Relaxed surfaces of CaMg12 (I4/mmm)

Miller indices refer to the conventional cell with roughly a = 10.2 Å, c = 5.9 Å. A slab's termination, or an adsorbate's site, needn't be the most stable one. Unless it was free, the lattice is the bulk crystal's, which may come from another functional.

A (321) slab (4 Ca and 48 Mg atoms), relaxed in r2SCAN+rVV10 with the first 22 atoms held:
52
Lattice="7.8802 0 0 2.3794 15.489 0 0 0 25.331" pbc="T T F"
Mg 9.905 13.305 11.007
Mg 5.486 0.368 11.224
Mg 4.225 7.009 11.194
Mg 7.33 2.929 11.377
Ca 4.58 10.673 11.377
Mg 8.52 10.673 11.377
Mg 1.294 5.49 11.529
Mg 4.934 14.338 11.56
Mg 7.134 8.042 11.747
Mg 2.394 2.068 12.134
Mg 6.23 5.337 12.665
Mg 7.42 13.081 12.665
Mg 2.186 8.605 13.197
Mg 5.326 2.631 13.584
Mg 3.286 5.184 13.802
Mg 2.025 11.825 13.771
Ca 0 0 13.954
Mg 3.94 0 13.954
Mg 5.13 7.745 13.954
Mg 8.235 3.664 14.137
Mg 6.973 10.305 14.107
Mg 4.934 12.858 14.324
Mg 4.061 3.452 7.542
Mg 8.942 14.517 8.288
Mg 4.196 8.732 8.48
Mg 6.394 2.129 8.621
Mg 2.865 5.892 8.674
Mg 1.877 11.215 8.673
Mg 4.081 13.335 8.737
Mg 3.534 0.616 8.894
Ca 6.723 5.809 9.023
Mg 6.981 9.626 8.956
Mg 1.513 3.243 9.155
Mg 6.951 12.772 9.622
Mg 1.653 8.268 9.953
Mg 0.621 0.507 10.053
Mg 4.361 3.825 10.663
Mg 8.114 6.858 14.678
Mg 4.018 10.113 15.219
Mg 2.843 2.421 15.398
Mg 7.956 13.438 15.731
Mg 3.112 7.423 16.181
Ca 5.629 4.853 16.275
Mg 8.986 9.94 16.277
Mg 5.376 1.167 16.375
Mg 1.632 4.93 16.658
Mg 6.249 8.421 16.661
Mg 2.999 12.442 16.701
Mg 5.01 14.905 16.694
Mg 8.118 2.284 16.894
Mg 6.078 11.491 16.962
Mg 9.887 14.981 17.58

A (101) slab (3 Ca and 36 Mg atoms), relaxed in r2SCAN+rVV10 with the first 13 atoms held:
39
Lattice="7.8802 0 0 1.1002 7.8031 0 0 0 28.9097" pbc="T T F"
Mg 6.426 5.583 12.627
Mg 2.394 2.08 12.973
Mg 5.326 0.718 13.724
Mg 7.33 2.946 13.724
Mg 1.454 5.173 13.724
Mg 3.94 6.847 13.724
Mg 4.386 3.811 14.476
Mg 0.354 0.308 14.822
Mg 3.286 0.843 16.283
Mg 6.23 1.99 16.283
Mg 1.294 3.136 16.283
Mg 2.84 5.891 16.283
Ca 6.78 5.891 16.283
Mg 0.015 0.013 7.897
Mg 4.495 3.906 8.368
Mg 5.135 0.944 8.573
Mg 7.344 2.868 8.557
Mg 1.652 4.952 8.573
Mg 3.866 6.871 8.557
Mg 6.654 5.781 9.417
Mg 2.348 2.04 9.466
Mg 3.91 0.021 11.146
Mg 0.567 3.869 11.146
Mg 5.451 2.726 11.249
Mg 3.46 5.017 11.249
Ca 0.013 0.011 11.263
Mg 4.191 3.641 17.667
Mg 0.197 0.171 18.086
Mg 5.103 1.05 18.845
Mg 7.125 3.339 18.839
Mg 1.753 4.907 18.845
Mg 4.301 6.589 18.839
Mg 2.173 1.888 19.551
Mg 7.186 6.244 20.08
Ca 4.558 3.961 21.135
Mg 7.042 1.301 21.161
Mg 2.272 6.791 21.161
Mg 3.984 0.214 21.528
Mg 0.768 3.915 21.528

A (111) slab (5 Ca and 60 Mg atoms), relaxed in r2SCAN+rVV10 with the first 22 atoms held:
65
Lattice="11.8969 0 0 -2.9149 11.5343 0 0 0 25.8106" pbc="T T F"
Mg 0.059 4.586 10.949
Mg 6.008 4.586 10.949
Mg -1.398 10.353 10.949
Mg 4.55 10.353 10.949
Mg -0.351 7.55 11.112
Mg 1.576 10.024 11.112
Mg 3.034 3.631 11.422
Mg 6.205 7.703 11.422
Ca 8.982 2.27 12.096
Mg 3.034 0.909 12.77
Mg 8.844 8.371 12.77
Mg 1.576 6.05 13.079
Mg 3.503 8.524 13.079
Mg -1.398 5.721 13.242
Mg 4.55 5.721 13.242
Mg -2.856 11.488 13.242
Mg 3.093 11.488 13.242
Mg 5.598 2.918 13.405
Mg 7.525 5.392 13.405
Mg 0.256 3.071 13.715
Mg 6.067 10.533 13.715
Ca 0.119 9.172 14.389
Ca -2.85 11.483 7.881
Mg -0.651 6.119 8.41
Mg 2.89 10.666 8.41
Mg 1.513 3.53 8.483
Mg 4.484 3.674 8.525
Mg 6.519 6.287 8.525
Mg 0.049 9.226 8.48
Mg 5.93 9.202 8.483
Mg 7.534 3.397 8.689
Mg 8.599 0.644 8.792
Mg 10.465 3.039 8.792
Mg 3.13 0.863 9.253
Mg 8.912 8.288 9.253
Ca 3.028 6.906 9.846
Mg 5.804 1.505 10.552
Mg 8.945 5.538 10.552
Mg 0.498 1.66 10.806
Mg 7.495 10.645 10.806
Mg 2.903 3.73 15.082
Mg 6.077 7.806 15.082
Mg 7.539 1.422 15.37
Mg 9.45 3.877 15.37
Mg 4.53 1.072 15.53
Mg 9.052 6.88 15.53
Mg 10.487 1.098 15.553
Mg 3.096 6.854 15.553
Mg 1.583 0.786 15.752
Mg 8.607 9.807 15.752
Mg 0.166 5.887 15.921
Mg 3.315 9.931 15.921
Ca 6.067 4.54 16.636
Mg 0.209 3.131 17.234
Mg 5.998 10.565 17.234
Mg -1.357 8.378 17.661
Mg 0.526 10.797 17.661
Mg 1.559 8.05 17.819
Mg 3.316 2.311 17.966
Mg 8.944 2.3 17.96
Mg 2.559 5.169 17.991
Mg 4.598 7.787 17.991
Mg 7.554 7.753 17.966
Mg 6.213 0.739 18.078
Mg 9.788 5.33 18.078

A (100) slab (2 Ca and 24 Mg atoms), relaxed in r2SCAN+rVV10 with the first 12 atoms held:
26
Lattice="5.8888 0 0 0 10.3372 0 0 0 23.8382" pbc="T T F"
Mg 2.944 0 9.728
Mg 1.472 2.584 10.094
Mg 4.417 2.584 10.094
Mg 1.472 7.753 10.094
Mg 4.417 7.753 10.094
Mg 0 5.169 10.461
Mg 0 0 11.16
Mg 2.944 1.519 12.679
Mg 0 2.951 12.679
Ca 2.944 5.169 12.679
Mg 0 7.386 12.679
Mg 2.944 8.818 12.679
Mg 2.944 2.124 7.415
Mg 2.944 8.213 7.415
Mg 0 3.615 7.587
Mg 0 6.722 7.587
Ca 0 0 7.776
Mg 2.944 5.169 8.706
Mg 0 0 14.266
Mg 0 5.169 14.888
Mg 1.492 2.604 15.33
Mg 4.397 2.604 15.33
Mg 1.492 7.733 15.33
Mg 4.397 7.733 15.33
Mg 2.944 0 15.464
Mg 2.944 5.169 16.087

A (211) slab (3 Ca and 36 Mg atoms), relaxed in r2SCAN+rVV10 with the first 13 atoms held:
39
Lattice="7.8802 0 0 -3.3005 10.9801 0 0 0 25.1488" pbc="T T F"
Mg -0.746 8.335 11.146
Ca 0 0 11.404
Mg 3.94 0 11.404
Mg -1.65 5.49 11.404
Mg 5.326 2.645 11.662
Mg 0.354 3.519 12.442
Mg 3.286 5.074 12.473
Mg 2.186 8.543 12.688
Mg 2.84 2.038 13.222
Mg 5.13 7.528 13.222
Mg 0.193 6.514 13.757
Mg 5.326 0.557 14.003
Mg -0.907 9.982 13.972
Mg 1.65 4.185 7.719
Mg 2.946 6.816 7.654
Mg 0.413 1.358 7.89
Mg 4.319 9.473 8.005
Ca -1.054 6.834 8.067
Mg -0.813 10.402 8.781
Mg 5.288 1.123 8.876
Mg 4.289 4.539 9.254
Mg 1.72 8.954 9.437
Mg -0.641 3.515 9.473
Mg 2.356 2.391 10.16
Mg 1.303 5.955 10.387
Mg 4.194 7.5 10.376
Mg 0.338 1.421 14.698
Ca 5.76 4.085 14.945
Mg 1.757 4.095 14.994
Mg 3.983 9.564 15.05
Mg 3.064 6.745 15.334
Mg 1.052 9.104 16.134
Mg 3.405 1.607 16.219
Mg -1.846 7.52 16.155
Mg 6.253 0.811 16.953
Mg 0.53 5.917 16.997
Mg -1.899 10.551 17.05
Mg 3.421 4.527 17.45
Mg 0.73 2.741 17.493

A (411) slab (5 Ca and 60 Mg atoms), relaxed in r2SCAN+rVV10 with the first 24 atoms held:
65
Lattice="11.4654 0 0 0.1231 11.8962 0 0 0 26.5539" pbc="T T F"
Mg 7.675 8.903 11.173
Mg 10.589 7.415 11.298
Mg 4.037 9.078 11.309
Mg 3.66 2.526 11.465
Ca 2.392 5.924 12.124
Mg 8.124 5.924 12.124
Mg 8.186 11.872 12.124
Mg 1.123 9.322 12.782
Mg 0.746 2.77 12.938
Mg 5.66 4.433 12.95
Mg 8.574 2.945 13.074
Mg 5.794 1.457 13.277
Mg 5.856 7.405 13.277
Mg 3.138 11.865 13.479
Mg 10.842 0.144 13.616
Mg 6.052 10.377 13.604
Mg 10.589 5.488 13.772
Mg 3.526 2.938 14.43
Mg 3.587 8.886 14.43
Ca 9.32 8.886 14.43
Mg 7.928 0.387 15.089
Mg 7.675 5.732 15.245
Mg 1.123 7.395 15.256
Mg 4.037 5.907 15.381
Ca 0.186 11.868 7.931
Mg 9.897 3.277 8.227
Mg 3.501 10.411 8.429
Mg 3.628 1.447 8.574
Mg 3.471 7.405 8.608
Mg 9.607 8.838 8.553
Mg 6.23 8.982 8.573
Mg 0.527 5.962 8.85
Mg 8.546 6.049 9.035
Mg 8.252 11.587 9.023
Mg 3.686 4.465 9.066
Mg 1.174 2.923 9.638
Mg 1.178 8.919 9.653
Ca 6.907 2.952 10.039
Mg 5.675 6.358 10.389
Mg 5.434 11.694 10.615
Mg 10.215 1.474 10.718
Mg 1.845 11.868 10.792
Mg 10.413 4.424 10.987
Mg 10.463 10.419 10.988
Mg 1.235 4.414 15.539
Mg 1.287 10.381 15.568
Mg 1.344 1.441 15.827
Mg 9.88 2.94 15.882
Mg 6.274 3.105 15.896
Mg 6.091 8.426 16.084
Ca 4.749 -0.001 16.568
Mg 10.449 5.921 16.873
Mg 10.56 11.861 16.903
Mg 3.267 3.22 17.472
Mg 3.165 8.714 17.465
Mg 8.099 10.323 17.501
Mg 11.147 8.83 17.665
Mg 7.971 1.392 17.989
Mg 2.012 6.031 17.964
Mg 8.099 4.416 18.148
Mg 8.175 7.426 18.083
Mg 5.321 5.987 18.169
Mg 2.003 11.508 18.283
Mg 5.659 2.886 19.024
Mg 5.673 9.29 18.959

A (321) slab (4 Ca and 48 Mg atoms), relaxed in r2SCAN+rVV10 with the first 23 atoms held:
52
Lattice="7.8802 0 0 2.3794 15.489 0 0 0 24.7997" pbc="T T F"
Mg 5.326 2.631 10.475
Mg 3.286 5.184 10.693
Mg 2.025 11.825 10.662
Ca 0 0 10.845
Mg 3.94 0 10.845
Mg 5.13 7.745 10.845
Mg 8.235 3.664 11.028
Mg 6.973 10.305 10.998
Mg 4.934 12.858 11.215
Mg 8.074 6.884 11.603
Mg 2.84 2.408 12.134
Mg 4.03 10.152 12.134
Mg 7.866 13.421 12.665
Mg 3.125 7.447 13.053
Mg 5.326 1.151 13.24
Mg 8.966 9.999 13.271
Mg 1.74 4.816 13.423
Ca 5.68 4.816 13.423
Mg 2.929 12.56 13.423
Mg 6.034 8.48 13.606
Mg 4.773 15.121 13.576
Mg 0.354 2.184 13.793
Mg 5.873 11.7 14.181
Mg 4.291 3.909 7.775
Mg 9.92 13.489 7.948
Mg 5.192 0.524 8.148
Mg 4.018 7.015 8.13
Mg 8.642 10.62 8.142
Mg 7.358 2.687 8.206
Mg 1.303 5.368 8.438
Mg 4.803 14.432 8.408
Ca 4.601 10.69 8.519
Mg 7.196 8.059 8.622
Mg 2.361 2.071 9.096
Mg 7.352 13.061 9.391
Mg 6.286 5.34 9.505
Mg 2.16 8.635 10.092
Mg 9.684 14.945 14.673
Mg 8.521 7.193 14.811
Mg 3.375 2.765 15.212
Mg 8.756 12.259 15.659
Ca 3.495 9.727 15.771
Mg 6.74 14.75 15.834
Mg 3.173 5.99 15.853
Mg 7.456 9.641 16.092
Mg 6.275 1.785 16.156
Mg 8.293 4.232 16.17
Mg 3.875 13.32 16.184
Mg 1.446 0.886 16.438
Mg 5.941 7.066 16.358
Mg 5.285 4.306 17.083
Mg 6.198 11.994 17.3

A (110) slab (2 Ca and 24 Mg atoms), relaxed in r2SCAN+rVV10 with the first 11 atoms held:
26
Lattice="5.8888 0 0 2.9444 7.3095 0 0 0 28.071" pbc="T T F"
Mg 2.944 1.568 11.683
Mg 5.889 5.741 11.683
Ca 0 0 13.251
Mg 1.472 3.655 13.251
Mg 4.417 3.655 13.251
Mg 2.944 1.568 14.819
Mg 5.889 5.741 14.819
Mg 5.889 2.581 15.832
Mg 2.944 4.729 15.832
Mg 1.472 0 16.906
Mg 4.417 0 16.906
Mg 5.889 1.769 7.586
Mg 2.944 5.54 7.586
Mg 2.944 2.591 8.532
Mg 5.889 4.718 8.532
Mg 1.464 0 9.561
Mg 4.424 0 9.561
Mg 5.889 2.583 10.694
Mg 2.944 4.726 10.694
Mg 2.944 2.603 18.008
Mg 5.889 4.706 18.008
Mg 5.889 1.606 18.998
Mg 2.944 5.703 18.998
Ca 2.944 0 20.248
Mg 1.472 3.655 20.667
Mg 4.417 3.655 20.667

A (411) slab (5 Ca and 60 Mg atoms), relaxed in r2SCAN+rVV10 with the first 22 atoms held:
65
Lattice="11.4654 0 0 0.1231 11.8962 0 0 0 25.8953" pbc="T T F"
Mg 10.331 2.986 11.465
Ca 4.66 8.934 11.465
Mg 10.393 8.934 11.465
Mg 3.268 0.436 12.124
Mg 3.015 5.78 12.279
Mg 7.928 7.443 12.291
Mg 10.842 5.955 12.416
Mg 8.063 4.467 12.618
Mg 8.124 10.415 12.618
Mg 5.283 2.979 12.821
Mg 8.197 1.491 12.946
Mg 1.645 3.154 12.957
Mg 1.392 8.499 13.113
Ca 0 0 13.772
Mg 5.733 0 13.772
Mg 5.794 5.948 13.772
Mg 10.197 3.398 14.43
Mg 9.943 8.742 14.586
Mg 3.391 10.405 14.598
Mg 6.305 8.917 14.723
Mg 3.464 1.481 14.925
Mg 3.526 7.429 14.925
Mg 0.678 6.443 7.593
Mg 5.799 1.492 7.792
Mg 5.741 10.408 7.935
Mg 8.581 11.839 7.861
Mg 6.063 4.47 7.953
Mg 0.394 11.784 7.963
Mg 2.802 8.988 8.201
Mg 10.251 2.614 8.436
Mg 5.969 7.473 8.397
Mg 10.734 9.07 8.386
Mg 3.339 0.033 8.999
Mg 3.46 5.947 8.956
Ca 9.177 5.946 9.397
Mg 7.913 9.363 9.758
Mg 0.995 4.457 9.935
Mg 7.535 2.793 10.048
Mg 3.972 2.975 9.983
Mg 1.123 1.511 10.348
Mg 1.238 7.429 10.345
Mg 9.781 0.027 10.564
Mg 6.153 0.158 10.654
Mg 1.411 10.426 10.667
Mg 5.88 5.522 10.786
Mg 3.628 4.447 15.143
Mg 0.671 5.95 15.09
Mg 8.552 6.116 15.261
Mg 8.36 11.443 15.421
Ca 7.013 2.99 15.944
Mg 1.282 8.915 16.238
Mg 1.261 2.986 16.251
Mg 5.596 6.245 16.819
Mg 5.411 11.751 16.83
Mg 10.239 1.455 16.864
Mg 1.964 11.856 17.023
Mg 10.37 4.435 17.359
Mg 4.307 9.019 17.363
Mg 10.472 10.441 17.4
Mg 10.46 7.416 17.486
Mg 7.661 8.954 17.472
Mg 4.033 2.682 17.677
Ca 2.306 5.946 17.95
Mg 7.854 0.277 18.31
Mg 8.005 5.887 18.36

A (310) slab (8 Ca and 96 Mg atoms), relaxed in r2SCAN+rVV10:
104
Lattice="5.8888 0 0 0 32.689 0 0 0 28.0956" pbc="T T F"
Mg 1.49 32.587 7.417
Mg 4.399 32.587 7.417
Mg 2.944 2.528 8.014
Mg 0 9.708 8.205
Mg 2.944 26.043 8.173
Mg 0 18.756 8.263
Mg 2.944 11.047 8.406
Mg 0 27.384 8.384
Mg 1.506 5.038 8.979
Mg 4.382 5.038 8.979
Mg 2.944 7.869 8.991
Mg 0 24.18 8.968
Mg 0 2.19 9.128
Mg 1.441 21.325 9.056
Mg 4.448 21.325 9.056
Ca 2.944 29.425 9.312
Ca 0 13.042 9.403
Mg 2.944 18.548 9.353
Mg 2.944 15.348 9.673
Mg 0 31.46 9.738
Mg 2.944 0.177 10.23
Mg 0 7.277 10.321
Mg 0 16.541 10.281
Mg 2.944 23.614 10.295
Mg 1.462 26.177 10.84
Mg 4.426 26.177 10.84
Mg 1.483 9.868 10.869
Mg 4.406 9.868 10.869
Mg 2.944 3.109 11.163
Mg 2.944 12.444 11.215
Mg 0 19.449 11.332
Mg 0 28.715 11.266
Mg 0 4.445 11.579
Mg 2.944 20.816 11.709
Mg 0 1.18 12.059
Mg 2.944 17.559 12.209
Mg 1.477 14.774 12.346
Mg 4.412 14.774 12.346
Ca 2.944 6.54 12.42
Mg 1.469 31.075 12.363
Mg 4.42 31.075 12.363
Ca 0 22.89 12.459
Mg 2.944 28.283 12.633
Mg 0 11.972 12.657
Mg 2.944 24.947 13.146
Mg 0 8.617 13.164
Mg 2.944 0.726 13.492
Mg 0 17.074 13.596
Mg 0 26.328 13.617
Mg 2.944 9.97 13.654
Mg 1.475 3.267 13.977
Mg 4.414 3.267 13.977
Mg 1.475 19.615 14.118
Mg 4.414 19.615 14.118
Mg 2.944 12.912 14.442
Mg 0 5.808 14.5
Mg 0 29.244 14.479
Mg 2.944 22.157 14.604
Mg 0 14.266 14.931
Mg 2.944 30.625 14.95
Mg 0 10.91 15.439
Mg 2.944 27.288 15.462
Ca 0 32.681 15.637
Mg 1.477 8.108 15.75
Mg 4.412 8.108 15.75
Ca 2.944 16.342 15.676
Mg 1.469 24.497 15.732
Mg 4.42 24.497 15.732
Mg 2.944 5.324 15.886
Mg 0 21.702 16.037
Mg 2.944 2.066 16.387
Mg 0 18.438 16.516
Mg 0 3.433 16.764
Mg 0 26.856 16.83
Mg 2.944 10.438 16.881
Mg 2.944 19.773 16.933
Mg 1.483 13.014 17.226
Mg 4.406 13.014 17.226
Mg 1.462 29.394 17.256
Mg 4.426 29.394 17.256
Mg 0 6.341 17.815
Mg 0 15.605 17.775
Mg 2.944 31.957 17.801
Mg 2.944 22.705 17.866
Mg 2.944 7.535 18.423
Mg 0 24.111 18.357
Mg 2.944 4.335 18.743
Ca 0 9.84 18.692
Ca 2.944 26.146 18.784
Mg 1.441 1.558 19.04
Mg 4.448 1.558 19.04
Mg 0 20.692 18.968
Mg 2.944 15.014 19.105
Mg 1.506 17.845 19.117
Mg 4.382 17.845 19.117
Mg 0 31.392 19.127
Mg 2.944 11.835 19.69
Mg 0 28.188 19.711
Mg 0 4.127 19.833
Mg 0 13.175 19.891
Mg 2.944 29.528 19.922
Mg 2.944 20.354 20.082
Mg 1.49 22.984 20.678
Mg 4.399 22.984 20.678

A (301) slab (4 Ca and 48 Mg atoms), relaxed in r2SCAN+rVV10 with the first 21 atoms held:
52
Lattice="10.3372 0 0 5.1686 10.2343 0 0 0 25.856" pbc="T T F"
Mg 10.337 1.843 10.735
Mg 2.584 0.034 10.911
Mg 7.753 0.034 10.911
Ca 5.169 5.152 10.911
Mg 8.818 5.152 10.911
Mg 11.856 5.152 10.911
Mg 10.337 8.46 11.087
Mg 5.169 1.49 11.338
Mg 2.584 2.576 12.398
Mg 7.753 2.576 12.398
Mg 7.386 7.693 12.398
Mg 13.288 7.693 12.398
Mg 10.337 3.661 13.458
Mg 10.337 6.926 13.709
Ca 0 0 13.885
Mg 3.65 0 13.885
Mg 6.688 0 13.885
Mg 2.584 5.117 13.885
Mg 7.753 5.117 13.885
Mg 5.169 3.308 14.061
Mg 5.169 6.573 14.312
Mg 5.169 3.713 7.692
Mg 7.721 5.215 7.867
Mg 12.954 5.215 7.867
Mg 5.169 7.121 7.865
Mg 1.458 0.24 8.104
Mg 8.879 0.24 8.104
Mg 10.337 3.434 8.179
Ca 5.169 0.021 8.274
Mg 10.337 6.532 8.426
Mg 2.906 2.628 9.349
Mg 7.432 2.628 9.349
Mg 7.803 7.8 9.281
Mg 12.872 7.8 9.281
Mg 5.169 8.777 10.515
Mg 2.299 2.453 15.394
Mg 8.038 2.453 15.394
Mg 7.726 7.738 15.409
Mg 12.948 7.738 15.409
Mg 10.337 8.858 16.389
Ca 10.337 4.944 16.504
Mg 3.66 5.066 16.754
Mg 6.677 5.066 16.754
Mg 5.169 1.94 16.912
Mg 5.169 8.182 17.11
Mg 10.337 1.337 17.185
Mg 7.783 10.194 17.209
Mg 12.892 10.194 17.209
Mg 8.576 7.102 18.261
Mg 12.098 7.102 18.261
Mg 2.183 3.017 18.372
Mg 8.154 3.017 18.372

A (101) slab (3 Ca and 36 Mg atoms), relaxed in r2SCAN+rVV10 with the first 15 atoms held:
39
Lattice="7.8802 0 0 1.1002 7.8031 0 0 0 30.0246" pbc="T T F"
Mg 6.426 5.583 12.281
Mg 2.394 2.08 12.627
Mg 5.326 0.718 13.379
Mg 7.33 2.946 13.379
Mg 1.454 5.173 13.379
Mg 3.94 6.847 13.379
Mg 4.386 3.811 14.131
Mg 0.354 0.308 14.476
Mg 3.286 0.843 15.937
Mg 6.23 1.99 15.937
Mg 1.294 3.136 15.937
Mg 2.84 5.891 15.937
Ca 6.78 5.891 15.937
Mg 4.225 3.671 17.398
Mg 0.193 0.168 17.744
Mg 4.47 3.884 7.89
Mg 5.214 0.831 8.243
Mg 7.436 2.727 8.24
Mg 1.551 5.047 8.243
Mg 3.739 6.982 8.24
Mg 6.505 5.652 9.156
Mg 2.475 2.15 9.264
Ca 0.006 0.005 10.801
Mg 3.919 0.013 10.804
Mg 0.56 3.879 10.804
Mg 5.452 2.724 10.862
Mg 3.459 5.018 10.862
Mg 5.121 1.052 18.53
Mg 7.132 3.326 18.509
Mg 1.757 4.924 18.53
Mg 4.29 6.598 18.509
Mg 2.198 1.91 19.129
Mg 7.167 6.227 19.638
Mg 7.071 1.305 20.86
Ca 4.491 3.902 20.858
Mg 2.28 6.819 20.86
Mg 4.117 0.073 21.231
Mg 0.647 4.067 21.231
Mg 1.901 1.652 22.27
